Relaxed point defects in BaPd2Si (Pmmn)

Each is one defect in a periodic cell, named by the atoms that it adds and removes. Nearby atoms may have rearranged, and its site needn't be the most stable one. Unless it was free, the lattice is the bulk crystal's, which may come from another functional.

One interstitial O atom (Ba4OPd8Si4), relaxed in r2SCAN with the lattice free:
17
Lattice="-0.0002 0.0534 12.501 4.3441 0.0801 18.7516 -0.0004 6.9288 18.7807" pbc="T T T"
Ba 2.124 0.068 10.117
Pd 2.084 1.362 13.217
Ba 2.216 0.095 16.368
Pd 2.256 1.389 19.468
Si 2.171 3.479 24.356
Pd 4.342 2.089 24.453
Pd 2.259 5.61 25.604
Pd 4.342 2.256 30.437
Si 2.169 3.505 30.607
Pd 2.081 5.637 31.855
Ba 4.342 3.696 33.58
Pd 4.342 4.771 36.68
Si 4.342 6.987 38.112
Ba 4.342 3.633 39.764
Pd 4.342 4.952 43.095
Si 4.342 6.933 44.692
O 4.342 6.547 46.343
